Relaxed structures from a DFT study of O on Si's site at the antiphase boundary on (110) in SiC (F-43m)

They can include metastable forms and reference structures, such as a clean host or a free molecule. Learned potentials proposed many of the starting structures, and made any amorphous part.

A guest at one site (C176OSi175), relaxed in r2SCAN:
352
Lattice="6.1609 -8.7129 0 6.1609 8.7129 0 0 0 34.0665" pbc="T T T"
C 6.161 7.83 0.634
Si 4.626 -6.322 0.654
Si 7.696 -6.322 0.654
C 6.161 -5.224 0.666
Si 1.538 -1.975 0.661
Si 4.616 -1.96 0.663
Si 7.706 -1.96 0.663
Si 10.784 -1.975 0.661
C 3.073 -0.876 0.672
C 6.161 -0.875 0.673
C 9.248 -0.876 0.672
Si 4.617 2.385 0.664
Si 7.704 2.385 0.664
C 3.075 3.473 0.667
C 6.161 3.468 0.669
C 9.247 3.473 0.667
Si 6.161 -8.498 2.177
Si 3.089 -4.152 2.21
Si 9.232 -4.152 2.21
Si 6.161 -4.115 2.202
C 4.615 -3.041 2.199
C 7.707 -3.041 2.199
Si 3.068 0.217 2.216
Si 6.161 0.216 2.218
Si 9.253 0.217 2.216
C 1.532 1.31 2.189
C 4.615 1.299 2.203
C 7.706 1.299 2.203
C 10.79 1.31 2.189
Si 6.161 4.554 2.215
C 4.61 5.628 2.188
C 7.711 5.628 2.188
C 6.161 7.684 3.523
Si 4.652 -6.294 3.705
Si 7.669 -6.294 3.705
C 6.161 -5.188 3.746
Si 1.542 -1.988 3.722
Si 4.612 -1.955 3.739
Si 7.709 -1.955 3.739
Si 10.78 -1.988 3.722
Si 4.609 2.385 3.738
Si 7.713 2.385 3.738
C 3.058 -0.876 3.772
C 6.161 -0.874 3.774
C 9.263 -0.876 3.772
C 3.071 3.473 3.778
C 6.161 3.463 3.777
C 9.251 3.473 3.778
C 1.373 1.367 5.24
C 10.948 1.367 5.24
O 6.161 -8.058 5.328
Si 3.082 -4.141 5.333
Si 6.161 -4.12 5.325
Si 9.239 -4.141 5.333
C 4.615 -3.048 5.253
C 7.707 -3.048 5.253
Si 2.98 0.212 5.322
Si 6.161 0.217 5.328
Si 9.342 0.212 5.322
C 4.571 1.292 5.252
C 7.751 1.292 5.252
Si 6.161 4.565 5.328
C 4.627 5.654 5.258
C 7.695 5.654 5.258
Si 4.658 -6.318 6.801
Si 7.664 -6.318 6.801
Si 1.558 -2.003 6.798
Si 4.61 -1.968 6.777
Si 7.712 -1.968 6.777
Si 10.763 -2.003 6.798
Si 4.609 2.37 6.779
Si 7.712 2.37 6.779
C 6.161 -5.201 6.927
C 3.061 -0.874 6.908
C 6.161 -0.882 6.911
C 9.261 -0.874 6.908
C 3.07 3.46 6.917
C 6.161 3.456 6.903
C 9.251 3.46 6.917
C 6.161 7.548 7.284
C 6.161 -4.53 8.412
C 3.073 -0.198 8.395
C 6.161 -0.199 8.399
C 9.248 -0.198 8.395
C 3.064 4.133 8.412
C 6.161 4.149 8.389
C 9.258 4.133 8.412
Si 4.614 -3.454 8.534
Si 7.707 -3.454 8.534
Si 1.526 0.88 8.535
Si 4.618 0.893 8.527
Si 7.704 0.893 8.527
Si 10.796 0.88 8.535
Si 4.605 5.224 8.536
Si 7.716 5.224 8.536
C 6.161 8.473 8.481
Si 6.161 -5.655 9.984
Si 3.076 -1.301 9.981
Si 6.161 -1.299 9.981
Si 9.245 -1.301 9.981
Si 3.072 3.042 9.987
Si 9.249 3.042 9.987
Si 6.161 3.051 9.977
Si 6.161 7.397 10.047
C 4.617 -2.377 10.058
C 7.704 -2.377 10.058
C 1.532 1.964 10.06
C 4.619 1.969 10.055
C 7.703 1.969 10.055
C 10.79 1.964 10.06
C 4.62 6.322 10.055
C 7.701 6.322 10.055
C 6.161 -4.56 11.535
C 3.078 -0.206 11.534
C 6.161 -0.206 11.534
C 9.244 -0.206 11.534
C 3.077 4.146 11.535
C 6.161 4.147 11.531
C 9.244 4.146 11.535
Si 4.62 -3.474 11.569
Si 7.701 -3.474 11.569
Si 1.537 0.878 11.578
Si 4.62 0.879 11.569
Si 7.702 0.879 11.569
Si 10.785 0.878 11.578
Si 4.618 5.231 11.571
Si 7.704 5.231 11.571
C 6.161 8.501 11.573
Si 6.161 -5.654 13.088
C 4.62 -2.387 13.102
C 7.701 -2.387 13.102
Si 3.079 -1.3 13.086
Si 6.161 -1.299 13.085
Si 9.242 -1.3 13.086
C 1.539 1.97 13.106
C 4.62 1.969 13.101
C 7.702 1.969 13.101
C 10.782 1.97 13.106
Si 3.079 3.056 13.088
Si 6.161 3.055 13.085
Si 9.243 3.056 13.088
C 4.619 6.321 13.105
C 7.702 6.321 13.105
Si 6.161 7.408 13.108
C 6.161 -4.563 14.63
Si 4.62 -3.475 14.636
Si 7.701 -3.475 14.636
C 3.079 -0.208 14.629
C 6.161 -0.208 14.628
C 9.242 -0.208 14.629
Si 1.539 0.881 14.64
Si 4.62 0.881 14.636
Si 7.701 0.881 14.636
Si 10.782 0.881 14.64
C 3.079 4.148 14.631
C 6.161 4.147 14.629
C 9.242 4.148 14.631
Si 4.619 5.235 14.638
Si 7.702 5.235 14.638
C 6.161 8.503 14.642
Si 6.161 -5.654 16.174
C 4.62 -2.386 16.172
C 7.701 -2.386 16.172
Si 3.08 -1.298 16.173
Si 6.161 -1.298 16.172
Si 9.242 -1.298 16.173
C 1.54 1.97 16.174
C 4.62 1.97 16.172
C 7.701 1.97 16.172
C 10.782 1.97 16.174
Si 3.08 3.058 16.174
Si 6.161 3.058 16.172
Si 9.242 3.058 16.174
C 4.62 6.325 16.174
C 7.701 6.325 16.174
Si 6.161 7.414 16.18
C 6.161 -4.563 17.716
Si 4.62 -3.474 17.709
Si 7.701 -3.474 17.709
C 3.08 -0.207 17.715
C 6.161 -0.207 17.715
C 9.241 -0.207 17.715
Si 1.54 0.882 17.71
Si 4.62 0.882 17.709
Si 7.701 0.882 17.709
Si 10.782 0.882 17.71
C 3.08 4.149 17.716
C 6.161 4.149 17.715
C 9.241 4.149 17.716
Si 4.62 5.238 17.71
Si 7.701 5.238 17.71
C 6.161 8.505 17.72
C 4.62 -2.385 19.242
C 7.701 -2.385 19.242
C 1.54 1.971 19.242
C 4.62 1.971 19.241
C 7.701 1.971 19.241
C 10.781 1.971 19.242
C 4.62 6.327 19.242
C 7.701 6.327 19.242
Si 6.161 -5.654 19.259
Si 3.08 -1.298 19.259
Si 6.161 -1.298 19.258
Si 9.241 -1.298 19.259
Si 3.08 3.058 19.259
Si 6.161 3.058 19.258
Si 9.241 3.058 19.259
Si 6.161 7.414 19.261
C 6.161 -4.561 20.809
Si 4.62 -3.474 20.774
Si 7.701 -3.474 20.774
C 3.08 -0.204 20.809
C 6.161 -0.204 20.809
C 9.241 -0.204 20.809
Si 1.54 0.882 20.774
Si 4.62 0.882 20.774
Si 7.701 0.882 20.774
Si 10.781 0.882 20.774
C 3.08 4.152 20.81
C 6.161 4.152 20.809
C 9.241 4.152 20.81
Si 4.62 5.238 20.774
Si 7.701 5.238 20.774
C 6.161 8.508 20.811
C 4.62 -2.382 22.286
C 7.701 -2.382 22.286
C 1.54 1.975 22.286
C 4.62 1.974 22.286
C 7.701 1.974 22.286
C 10.781 1.975 22.286
C 4.62 6.331 22.286
C 7.701 6.331 22.286
Si 6.161 -5.657 22.36
Si 3.08 -1.301 22.36
Si 6.161 -1.3 22.36
Si 9.241 -1.301 22.36
Si 3.08 3.056 22.36
Si 6.161 3.056 22.36
Si 9.241 3.056 22.36
Si 6.161 7.412 22.361
Si 4.62 -3.463 23.809
Si 7.701 -3.463 23.809
Si 1.54 0.893 23.809
Si 4.62 0.893 23.809
Si 7.701 0.893 23.809
Si 10.782 0.893 23.809
Si 4.62 5.249 23.809
Si 7.701 5.249 23.809
C 6.161 -4.556 23.939
C 3.08 -0.2 23.939
C 6.161 -0.2 23.939
C 9.241 -0.2 23.939
C 3.08 4.156 23.939
C 6.161 4.156 23.939
C 9.241 4.156 23.939
C 6.161 8.512 23.939
C 6.161 -5.243 25.424
C 3.08 -0.887 25.424
C 6.161 -0.887 25.425
C 9.241 -0.887 25.424
C 3.08 3.469 25.424
C 6.161 3.469 25.424
C 9.241 3.469 25.424
C 6.161 7.825 25.423
Si 4.621 -6.337 25.554
Si 7.701 -6.337 25.554
Si 1.54 -1.981 25.554
Si 4.62 -1.981 25.555
Si 7.701 -1.981 25.555
Si 10.781 -1.981 25.554
Si 4.62 2.375 25.555
Si 7.701 2.375 25.555
Si 6.161 -8.5 27.001
Si 3.08 -4.143 27.003
Si 6.161 -4.143 27.003
Si 9.241 -4.143 27.003
Si 3.08 0.213 27.003
Si 6.161 0.213 27.004
Si 9.242 0.213 27.003
Si 6.161 4.569 27.003
C 4.62 -3.062 27.078
C 7.701 -3.062 27.078
C 1.54 1.295 27.077
C 4.62 1.294 27.078
C 7.701 1.294 27.078
C 10.782 1.295 27.077
C 4.62 5.65 27.077
C 7.701 5.65 27.077
C 6.161 7.829 28.549
Si 4.621 -6.326 28.589
Si 7.701 -6.326 28.589
C 6.161 -5.238 28.554
Si 1.54 -1.97 28.589
Si 4.62 -1.969 28.59
Si 7.701 -1.969 28.59
Si 10.782 -1.97 28.589
C 3.08 -0.883 28.554
C 6.161 -0.883 28.555
C 9.242 -0.883 28.554
Si 4.62 2.386 28.591
Si 7.701 2.386 28.591
C 3.08 3.473 28.554
C 6.161 3.472 28.554
C 9.241 3.473 28.554
Si 6.161 -8.503 30.099
Si 3.08 -4.146 30.105
Si 6.161 -4.144 30.105
Si 9.241 -4.146 30.105
C 4.62 -3.057 30.123
C 7.701 -3.057 30.123
Si 3.079 0.211 30.106
Si 6.161 0.211 30.107
Si 9.242 0.211 30.106
C 1.539 1.299 30.12
C 4.62 1.298 30.123
C 7.702 1.298 30.123
C 10.782 1.299 30.12
Si 6.161 4.565 30.106
C 4.62 5.653 30.121
C 7.701 5.653 30.121
C 6.161 -5.233 31.647
C 3.078 -0.88 31.649
C 9.243 -0.88 31.649
C 3.079 3.476 31.648
C 6.161 3.474 31.649
C 9.242 3.476 31.648
C 6.161 7.83 31.635
Si 4.622 -6.324 31.652
Si 7.7 -6.324 31.652
Si 1.539 -1.972 31.653
Si 4.619 -1.967 31.656
Si 7.702 -1.967 31.656
Si 10.782 -1.972 31.653
C 6.161 -0.879 31.65
Si 4.619 2.386 31.657
Si 7.702 2.386 31.657
Si 6.161 -8.505 33.172
Si 3.081 -4.146 33.191
Si 6.161 -4.139 33.189
Si 9.24 -4.146 33.191
C 4.619 -3.053 33.194
C 7.703 -3.053 33.194
Si 3.076 0.211 33.192
Si 6.161 0.212 33.194
Si 9.246 0.211 33.192
C 1.536 1.3 33.186
C 4.618 1.298 33.194
C 7.703 1.298 33.194
C 10.785 1.3 33.186
Si 6.161 4.563 33.193
C 4.62 5.651 33.19
C 7.701 5.651 33.19

A guest at one site (C176OSi175), relaxed in r2SCAN:
352
Lattice="6.1609 -8.7129 0 6.1609 8.7129 0 0 0 34.0665" pbc="T T T"
C 3.115 3.495 0.641
Si 4.642 -6.317 0.679
Si 7.737 -6.286 0.653
C 6.181 -5.227 0.679
Si 1.56 -1.953 0.683
Si 4.635 -1.962 0.668
Si 7.722 -1.969 0.665
Si 10.816 -1.939 0.682
C 3.097 -0.866 0.677
C 6.184 -0.884 0.669
C 9.264 -0.872 0.679
Si 4.647 2.388 0.661
Si 7.721 2.389 0.672
C 6.182 3.48 0.675
C 9.258 3.481 0.682
C 6.209 7.889 0.716
Si 3.084 -4.142 2.228
Si 6.163 -4.141 2.223
Si 9.252 -4.14 2.173
C 7.711 -3.063 2.196
C 4.618 -3.044 2.196
Si 3.134 0.209 2.23
Si 6.193 0.196 2.214
Si 9.264 0.212 2.226
C 4.668 1.281 2.187
C 7.722 1.294 2.204
C 10.802 1.313 2.219
C 1.681 1.409 2.238
Si 6.169 4.567 2.219
C 4.633 5.66 2.197
C 7.705 5.66 2.209
Si 6.214 -8.428 2.291
O 1.862 2.413 3.401
C 3.061 3.365 3.637
Si 1.538 -1.967 3.744
Si 4.618 -1.974 3.741
Si 7.703 -1.984 3.733
Si 10.778 -1.976 3.731
Si 4.64 2.343 3.718
Si 7.69 2.378 3.739
Si 4.595 -6.33 3.756
C 5.944 -5.096 3.791
C 3.082 -0.882 3.777
C 6.166 -0.895 3.771
C 9.241 -0.891 3.773
C 6.149 3.464 3.768
C 9.209 3.472 3.781
C 6.16 7.834 3.788
C 7.683 -3.085 5.243
C 4.61 1.275 5.247
C 4.575 5.596 5.216
Si 9.177 -4.223 5.28
Si 3.059 -4.146 5.33
Si 6.13 -4.137 5.346
C 4.588 -3.05 5.267
Si 3.073 0.188 5.343
Si 6.153 0.196 5.325
Si 9.226 0.2 5.328
C 7.687 1.283 5.252
C 10.762 1.281 5.263
Si 6.14 4.553 5.319
C 7.677 5.645 5.252
Si 6.129 -8.53 5.355
C 1.515 1.129 5.501
Si 4.601 -6.345 6.78
Si 7.669 -6.327 6.779
Si 1.519 -2 6.783
Si 4.609 -1.995 6.795
Si 7.685 -2.004 6.773
Si 10.732 -2.034 6.766
Si 4.603 2.358 6.768
Si 7.684 2.365 6.776
C 6.136 -5.244 6.924
C 3.071 -0.923 6.936
C 6.148 -0.903 6.906
C 9.218 -0.908 6.903
C 3.057 3.443 6.901
C 6.141 3.456 6.904
C 9.222 3.462 6.91
C 6.115 7.766 6.927
C 6.143 -4.569 8.41
C 3.059 -0.207 8.39
C 6.145 -0.213 8.392
C 9.222 -0.217 8.389
C 3.056 4.134 8.39
C 6.141 4.142 8.391
C 9.225 4.145 8.397
C 6.134 8.49 8.383
Si 4.607 -3.477 8.533
Si 7.682 -3.478 8.526
Si 1.513 0.875 8.526
Si 4.604 0.882 8.52
Si 7.684 0.881 8.521
Si 10.76 0.879 8.521
Si 4.594 5.224 8.521
Si 7.683 5.235 8.524
Si 6.143 -5.671 9.98
C 7.685 -2.393 10.048
Si 3.061 -1.306 9.979
Si 6.145 -1.31 9.974
Si 9.224 -1.312 9.972
C 4.604 1.961 10.046
C 7.686 1.963 10.047
C 10.764 1.959 10.048
Si 3.06 3.037 9.972
Si 6.144 3.044 9.972
Si 9.226 3.045 9.974
C 4.603 6.318 10.041
C 7.684 6.322 10.047
Si 6.142 7.401 9.975
C 4.602 -2.387 10.051
C 1.519 1.955 10.053
C 6.145 -4.57 11.528
C 3.065 -0.213 11.531
C 6.147 -0.213 11.526
C 9.227 -0.215 11.525
C 3.065 4.14 11.522
C 6.147 4.143 11.524
C 9.227 4.143 11.526
C 6.145 8.497 11.528
Si 4.605 -3.481 11.564
Si 7.686 -3.484 11.561
Si 1.524 0.87 11.568
Si 4.606 0.873 11.562
Si 7.687 0.873 11.561
Si 10.766 0.872 11.563
Si 4.605 5.228 11.558
Si 7.687 5.23 11.561
Si 6.148 -5.661 13.081
C 4.609 -2.392 13.097
C 7.689 -2.393 13.095
Si 3.068 -1.305 13.081
Si 6.149 -1.305 13.079
Si 9.229 -1.306 13.078
C 1.527 1.964 13.097
C 4.609 1.964 13.094
C 7.689 1.964 13.094
C 10.769 1.964 13.095
Si 3.068 3.051 13.078
Si 6.149 3.052 13.078
Si 9.229 3.052 13.079
C 4.608 6.318 13.093
C 7.689 6.32 13.095
Si 6.148 7.406 13.08
C 6.151 -4.569 14.624
Si 4.611 -3.479 14.631
Si 7.691 -3.479 14.63
C 3.071 -0.212 14.624
C 6.151 -0.212 14.622
C 9.232 -0.213 14.622
Si 1.53 0.877 14.631
Si 4.611 0.878 14.63
Si 7.692 0.878 14.629
Si 10.772 0.877 14.63
C 3.07 4.144 14.622
C 6.151 4.144 14.622
C 9.232 4.144 14.623
Si 4.611 5.233 14.629
Si 7.692 5.234 14.63
C 6.151 8.5 14.623
Si 6.154 -5.657 16.168
C 4.614 -2.389 16.167
C 7.694 -2.389 16.166
Si 3.073 -1.301 16.168
Si 6.154 -1.3 16.167
Si 9.234 -1.301 16.166
C 1.533 1.967 16.168
C 4.614 1.967 16.166
C 7.694 1.967 16.166
C 10.774 1.967 16.167
Si 3.073 3.056 16.167
Si 6.154 3.056 16.167
Si 9.234 3.056 16.167
C 4.613 6.323 16.166
C 7.694 6.323 16.167
Si 6.154 7.412 16.167
C 6.156 -4.565 17.711
Si 4.616 -3.476 17.705
Si 7.697 -3.476 17.704
C 3.076 -0.209 17.711
C 6.156 -0.209 17.711
C 9.237 -0.209 17.71
Si 1.536 0.881 17.705
Si 4.616 0.881 17.704
Si 7.697 0.881 17.704
Si 10.777 0.881 17.704
C 3.076 4.148 17.71
C 6.156 4.148 17.71
C 9.237 4.148 17.711
Si 4.616 5.237 17.704
Si 7.697 5.237 17.704
C 6.156 8.504 17.711
C 4.619 -2.386 19.238
C 7.699 -2.386 19.238
C 1.538 1.97 19.239
C 4.619 1.97 19.238
C 7.699 1.97 19.238
C 10.78 1.97 19.238
C 4.619 6.327 19.238
C 7.699 6.327 19.238
Si 6.159 -5.655 19.255
Si 3.079 -1.298 19.256
Si 6.159 -1.298 19.255
Si 9.239 -1.298 19.255
Si 3.078 3.058 19.255
Si 6.159 3.058 19.255
Si 9.239 3.058 19.255
Si 6.159 7.414 19.255
C 6.162 -4.56 20.807
Si 4.621 -3.473 20.772
Si 7.702 -3.473 20.772
C 3.081 -0.204 20.807
C 6.162 -0.204 20.807
C 9.242 -0.204 20.807
Si 1.541 0.883 20.772
Si 4.621 0.883 20.772
Si 7.702 0.883 20.772
Si 10.782 0.883 20.772
C 3.081 4.153 20.807
C 6.162 4.153 20.807
C 9.242 4.153 20.807
Si 4.621 5.24 20.772
Si 7.702 5.24 20.772
C 6.162 8.509 20.807
C 4.624 -2.38 22.285
C 7.704 -2.38 22.284
C 1.543 1.976 22.285
C 4.624 1.976 22.285
C 7.704 1.976 22.285
C 10.785 1.976 22.285
C 4.624 6.333 22.285
C 7.704 6.333 22.285
Si 6.164 -5.655 22.36
Si 3.084 -1.298 22.36
Si 6.164 -1.298 22.359
Si 9.245 -1.298 22.36
Si 3.084 3.058 22.359
Si 6.164 3.058 22.36
Si 9.245 3.058 22.36
Si 6.164 7.415 22.36
Si 4.626 -3.46 23.81
Si 7.707 -3.46 23.81
Si 1.546 0.897 23.81
Si 4.626 0.897 23.81
Si 7.707 0.897 23.81
Si 10.787 0.897 23.811
Si 4.626 5.254 23.81
Si 7.707 5.253 23.811
C 6.167 -4.553 23.94
C 3.086 -0.197 23.94
C 6.167 -0.197 23.939
C 9.247 -0.197 23.94
C 3.086 4.16 23.939
C 6.167 4.16 23.94
C 9.247 4.16 23.94
C 6.167 8.516 23.941
C 6.17 -5.239 25.427
C 3.089 -0.882 25.427
C 6.17 -0.882 25.426
C 9.25 -0.882 25.427
C 3.09 3.475 25.426
C 6.17 3.475 25.427
C 9.25 3.474 25.428
C 6.17 7.831 25.428
Si 4.63 -6.332 25.557
Si 7.711 -6.332 25.557
Si 1.549 -1.976 25.558
Si 4.63 -1.976 25.557
Si 7.71 -1.976 25.556
Si 10.791 -1.975 25.557
Si 4.63 2.381 25.556
Si 7.71 2.381 25.557
Si 6.173 -8.493 27.009
Si 3.092 -4.137 27.008
Si 6.172 -4.137 27.007
Si 9.253 -4.136 27.005
Si 3.092 0.219 27.007
Si 6.172 0.219 27.006
Si 9.253 0.22 27.007
Si 6.172 4.576 27.008
C 4.632 -3.056 27.082
C 7.713 -3.055 27.08
C 1.552 1.302 27.082
C 4.632 1.301 27.081
C 7.712 1.301 27.082
C 10.793 1.302 27.083
C 4.633 5.659 27.082
C 7.713 5.658 27.083
Si 4.635 -6.319 28.596
Si 7.716 -6.318 28.594
C 6.175 -5.232 28.559
Si 1.554 -1.962 28.597
Si 4.634 -1.963 28.595
Si 7.715 -1.962 28.593
Si 10.797 -1.961 28.595
C 3.095 -0.875 28.56
C 6.175 -0.876 28.558
C 9.255 -0.875 28.559
Si 4.635 2.394 28.593
Si 7.715 2.394 28.595
C 3.096 3.482 28.556
C 6.175 3.481 28.56
C 9.255 3.481 28.561
C 6.176 7.839 28.563
Si 6.179 -8.491 30.116
Si 3.096 -4.138 30.114
Si 6.177 -4.138 30.111
Si 9.26 -4.135 30.106
C 4.636 -3.051 30.128
C 7.718 -3.05 30.125
Si 3.097 0.219 30.112
Si 6.177 0.218 30.11
Si 9.258 0.219 30.112
C 1.559 1.309 30.129
C 4.638 1.306 30.126
C 7.717 1.306 30.129
C 10.798 1.308 30.131
Si 6.178 4.576 30.113
C 4.639 5.666 30.129
C 7.717 5.664 30.132
C 3.105 3.49 31.647
Si 4.638 -6.317 31.666
Si 7.722 -6.311 31.661
C 6.179 -5.227 31.656
Si 1.559 -1.959 31.667
Si 4.638 -1.963 31.662
Si 7.72 -1.961 31.658
Si 10.805 -1.954 31.663
C 3.099 -0.871 31.657
C 6.179 -0.874 31.652
C 9.261 -0.871 31.656
Si 4.641 2.395 31.659
Si 7.719 2.394 31.664
C 6.18 3.486 31.657
C 9.258 3.485 31.659
C 6.183 7.849 31.665
Si 6.186 -8.482 33.212
Si 3.098 -4.138 33.205
Si 6.181 -4.136 33.2
Si 9.273 -4.124 33.183
C 4.638 -3.05 33.199
C 7.725 -3.05 33.193
Si 3.1 0.221 33.2
Si 6.182 0.213 33.196
Si 9.262 0.218 33.201
C 1.564 1.314 33.201
C 4.642 1.303 33.193
C 7.72 1.304 33.199
C 10.801 1.309 33.206
Si 6.184 4.578 33.202
C 4.654 5.682 33.203
C 7.72 5.67 33.208
